Relaxed structures from a DFT study of these cases:
- Ru in place of one Nb atom 0.7 Å below the Si-terminated NbSi2(10-12) surface
- Ru in place of one Nb atom 1.2 Å below the Si-terminated NbSi2(10-12) surface
- Ru in place of one Nb atom 3.3 Å below the Si-terminated NbSi2(10-12) surface
- Ru in place of one Nb atom 4.1 Å below the Si-terminated NbSi2(10-12) surface

They can include metastable forms, forms that only their symmetry keeps from distorting, and reference structures, such as a clean host or a free molecule. Many lattices were held, and may come from another functional. Learned potentials proposed many of the starting structures, and made any amorphous part.

A slab (23 Nb, 1 Ru and 52 Si atoms), relaxed in rev-vdW-DF2 with the first 24 atoms held:
76
Lattice="9.6135 0 0 0 10.6258 0 0 0 23.9" pbc="T T F"
Si 1.15 6.619 5.537
Si 5.957 6.619 5.537
Si 3.553 10.208 5.5
Si 8.36 10.208 5.5
Si 2.403 2.51 5.987
Si 7.21 2.51 5.987
Si 3.657 5.579 6.362
Si 8.464 5.579 6.362
Nb 1.202 9.098 6.381
Nb 6.008 9.098 6.381
Nb 0 1.47 6.812
Nb 4.807 1.47 6.812
Nb 1.202 4.468 7.243
Nb 6.008 4.468 7.243
Si 3.657 7.987 7.262
Si 8.464 7.987 7.262
Si 2.403 0.43 7.637
Si 7.21 0.43 7.637
Si 3.553 3.358 8.124
Si 8.36 3.358 8.124
Si 1.15 6.947 8.087
Si 5.957 6.947 8.087
Si 0 9.874 8.573
Si 4.807 9.874 8.573
Si 1.249 2.299 8.932
Si 6.061 2.3 8.932
Nb 3.603 5.829 8.979
Nb 8.406 5.83 8.975
Nb 2.387 8.828 9.415
Nb 7.198 8.826 9.418
Nb 3.594 1.195 9.839
Nb 8.402 1.197 9.84
Si 1.241 4.707 9.823
Si 6.063 4.709 9.817
Si 4.801 7.802 10.218
Si 9.598 7.807 10.217
Si 1.129 0.096 10.728
Si 5.944 0.094 10.725
Si 3.554 3.684 10.691
Si 8.362 3.686 10.688
Si 2.362 6.61 11.133
Si 7.188 6.628 11.14
Nb 1.201 2.583 11.56
Nb 5.999 2.583 11.561
Si 3.642 9.698 11.561
Si 8.452 9.696 11.576
Nb 4.812 5.614 11.917
Nb 9.61 5.6 11.962
Si 3.652 1.468 12.445
Si 8.462 1.49 12.449
Nb 1.179 8.565 12.415
Nb 5.969 8.564 12.446
Si 2.381 4.565 12.782
Si 7.195 4.551 12.792
Si 3.501 7.458 13.192
Si 1.17 0.395 13.346
Si 5.982 0.415 13.328
Si 8.325 7.463 13.28
Si 0.001 3.344 13.822
Si 4.766 3.341 13.785
Nb 3.566 9.903 14.149
Si 1.18 6.482 14.221
Si 6.045 6.472 14.196
Nb 8.376 9.928 14.167
Nb 2.402 2.344 14.533
Nb 7.172 2.384 14.51
Ru 3.635 5.353 14.688
Nb 8.422 5.319 14.948
Si 1.223 8.985 15.061
Si 5.989 9.066 15.11
Si 0.054 1.305 15.331
Si 4.852 1.312 15.317
Si 1.312 4.445 15.644
Si 5.917 4.483 15.628
Si 4.096 7.6 15.561
Si 8.778 7.759 15.677

A slab (23 Nb, 1 Ru and 52 Si atoms), relaxed in rev-vdW-DF2 with the first 24 atoms held:
76
Lattice="9.6135 0 0 0 10.6258 0 0 0 23.9" pbc="T T F"
Si 1.15 6.619 5.537
Si 5.957 6.619 5.537
Si 3.553 10.208 5.5
Si 8.36 10.208 5.5
Si 2.403 2.51 5.987
Si 7.21 2.51 5.987
Si 3.657 5.579 6.362
Si 8.464 5.579 6.362
Nb 1.202 9.098 6.381
Nb 6.008 9.098 6.381
Nb 0 1.47 6.812
Nb 4.807 1.47 6.812
Nb 1.202 4.468 7.243
Nb 6.008 4.468 7.243
Si 3.657 7.987 7.262
Si 8.464 7.987 7.262
Si 2.403 0.43 7.637
Si 7.21 0.43 7.637
Si 3.553 3.358 8.124
Si 8.36 3.358 8.124
Si 1.15 6.947 8.087
Si 5.957 6.947 8.087
Si 0 9.874 8.573
Si 4.807 9.874 8.573
Si 1.253 2.303 8.916
Si 6.06 2.302 8.933
Nb 3.593 5.831 8.976
Nb 8.396 5.836 8.977
Nb 2.392 8.822 9.42
Nb 7.196 8.823 9.419
Nb 3.596 1.194 9.842
Nb 8.412 1.203 9.839
Si 1.235 4.716 9.818
Si 6.046 4.715 9.826
Si 4.8 7.8 10.221
Si 9.604 7.8 10.221
Si 1.141 0.091 10.722
Si 5.946 0.096 10.738
Si 3.55 3.685 10.694
Si 8.345 3.692 10.686
Si 2.386 6.613 11.156
Si 7.188 6.613 11.158
Nb 1.171 2.588 11.498
Nb 5.991 2.591 11.562
Si 3.655 9.673 11.572
Si 8.465 9.688 11.57
Nb 0.01 5.594 11.971
Nb 4.812 5.595 11.975
Si 3.684 1.455 12.447
Si 8.461 1.474 12.444
Nb 1.184 8.564 12.407
Nb 5.991 8.571 12.416
Si 2.397 4.528 12.804
Si 7.197 4.552 12.81
Si 1.196 0.41 13.298
Si 3.533 7.452 13.284
Si 8.344 7.465 13.272
Si 5.985 0.391 13.377
Si 9.609 3.356 13.719
Si 4.778 3.367 13.76
Nb 3.581 9.93 14.159
Nb 8.42 9.942 14.155
Ru 2.35 2.355 14.276
Si 1.194 6.473 14.289
Si 6.008 6.481 14.309
Nb 7.199 2.341 14.527
Nb 8.448 5.278 14.93
Nb 3.614 5.307 14.958
Si 1.225 8.978 15.039
Si 6.054 8.962 15.051
Si 0.132 1.416 15.269
Si 4.711 1.365 15.292
Si 1.261 4.333 15.656
Si 5.986 4.398 15.708
Si 3.973 7.747 15.668
Si 8.753 7.715 15.666

A slab (23 Nb, 1 Ru and 52 Si atoms), relaxed in rev-vdW-DF2 with the first 24 atoms held:
76
Lattice="9.6135 0 0 0 10.6258 0 0 0 23.9" pbc="T T F"
Si 1.15 6.619 5.537
Si 5.957 6.619 5.537
Si 3.553 10.208 5.5
Si 8.36 10.208 5.5
Si 2.403 2.51 5.987
Si 7.21 2.51 5.987
Si 3.657 5.579 6.362
Si 8.464 5.579 6.362
Nb 1.202 9.098 6.381
Nb 6.008 9.098 6.381
Nb 0 1.47 6.812
Nb 4.807 1.47 6.812
Nb 1.202 4.468 7.243
Nb 6.008 4.468 7.243
Si 3.657 7.987 7.262
Si 8.464 7.987 7.262
Si 2.403 0.43 7.637
Si 7.21 0.43 7.637
Si 3.553 3.358 8.124
Si 8.36 3.358 8.124
Si 1.15 6.947 8.087
Si 5.957 6.947 8.087
Si 0 9.874 8.573
Si 4.807 9.874 8.573
Si 1.251 2.306 8.929
Si 6.058 2.301 8.932
Nb 3.58 5.834 8.985
Nb 8.403 5.831 8.979
Nb 2.387 8.835 9.377
Nb 7.207 8.815 9.424
Nb 3.594 1.194 9.836
Nb 8.403 1.191 9.843
Si 1.238 4.703 9.825
Si 6.043 4.71 9.831
Si 0.014 7.81 10.21
Si 4.779 7.805 10.21
Si 1.152 0.084 10.718
Si 5.941 0.094 10.722
Si 3.548 3.695 10.69
Si 8.353 3.687 10.691
Si 2.327 6.64 11.164
Si 7.192 6.61 11.154
Nb 6.005 2.58 11.55
Si 3.652 9.696 11.545
Nb 1.201 2.562 11.558
Si 8.452 9.68 11.553
Nb 4.774 5.629 11.972
Nb 9.606 5.574 11.982
Ru 1.172 8.633 12.267
Si 3.662 1.482 12.429
Si 8.47 1.46 12.438
Nb 5.976 8.562 12.391
Si 7.18 4.541 12.803
Si 2.386 4.557 12.785
Si 5.998 0.372 13.35
Si 8.297 7.428 13.282
Si 3.491 7.478 13.258
Si 1.179 0.34 13.355
Si 4.8 3.323 13.798
Si 9.605 3.334 13.781
Nb 3.584 9.911 14.144
Nb 8.406 9.897 14.122
Si 5.974 6.494 14.312
Si 1.161 6.399 14.36
Nb 2.397 2.334 14.509
Nb 7.21 2.325 14.512
Si 1.225 8.853 14.804
Nb 3.583 5.296 14.922
Nb 8.408 5.291 14.939
Si 5.996 8.915 15.027
Si 4.848 1.305 15.297
Si 0.048 1.351 15.284
Si 1.16 4.334 15.72
Si 5.973 4.393 15.672
Si 3.825 7.747 15.668
Si 8.753 7.738 15.667

A slab (23 Nb, 1 Ru and 52 Si atoms), relaxed in rev-vdW-DF2 with the first 24 atoms held:
76
Lattice="9.6135 0 0 0 10.6258 0 0 0 23.9" pbc="T T F"
Si 1.15 6.619 5.537
Si 5.957 6.619 5.537
Si 3.553 10.208 5.5
Si 8.36 10.208 5.5
Si 2.403 2.51 5.987
Si 7.21 2.51 5.987
Si 3.657 5.579 6.362
Si 8.464 5.579 6.362
Nb 1.202 9.098 6.381
Nb 6.008 9.098 6.381
Nb 0 1.47 6.812
Nb 4.807 1.47 6.812
Nb 1.202 4.468 7.243
Nb 6.008 4.468 7.243
Si 3.657 7.987 7.262
Si 8.464 7.987 7.262
Si 2.403 0.43 7.637
Si 7.21 0.43 7.637
Si 3.553 3.358 8.124
Si 8.36 3.358 8.124
Si 1.15 6.947 8.087
Si 5.957 6.947 8.087
Si 0 9.874 8.573
Si 4.807 9.874 8.573
Si 1.275 2.302 8.937
Si 6.059 2.302 8.925
Nb 3.59 5.826 8.979
Nb 8.404 5.83 8.975
Nb 2.384 8.836 9.41
Nb 7.197 8.832 9.407
Nb 3.611 1.21 9.819
Nb 8.402 1.203 9.829
Si 1.235 4.735 9.826
Si 6.052 4.718 9.819
Si 4.791 7.806 10.206
Si 9.599 7.813 10.208
Si 5.955 0.107 10.706
Si 1.138 0.159 10.74
Si 3.554 3.67 10.678
Si 8.367 3.699 10.68
Si 2.383 6.626 11.142
Si 7.185 6.627 11.143
Ru 1.185 2.626 11.513
Nb 6.018 2.593 11.541
Si 3.654 9.7 11.541
Si 8.466 9.697 11.545
Nb 0.005 5.632 11.958
Nb 4.787 5.584 11.959
Si 3.717 1.462 12.443
Si 8.475 1.48 12.404
Nb 1.183 8.601 12.384
Nb 5.986 8.578 12.39
Si 2.358 4.541 12.751
Si 7.208 4.569 12.772
Si 6 0.402 13.331
Si 3.526 7.464 13.254
Si 8.327 7.468 13.266
Si 1.202 0.368 13.384
Si 0.032 3.348 13.716
Si 4.815 3.354 13.763
Nb 3.6 9.931 14.117
Nb 8.405 9.94 14.112
Si 1.196 6.503 14.285
Si 5.995 6.491 14.272
Nb 2.424 2.348 14.503
Nb 7.245 2.37 14.466
Nb 3.609 5.306 14.902
Nb 8.429 5.31 14.905
Si 1.238 8.959 15.042
Si 6.029 8.976 15.023
Si 0.052 1.387 15.275
Si 4.868 1.369 15.294
Si 1.176 4.383 15.624
Si 3.92 7.738 15.643
Si 6.003 4.413 15.66
Si 8.747 7.748 15.653
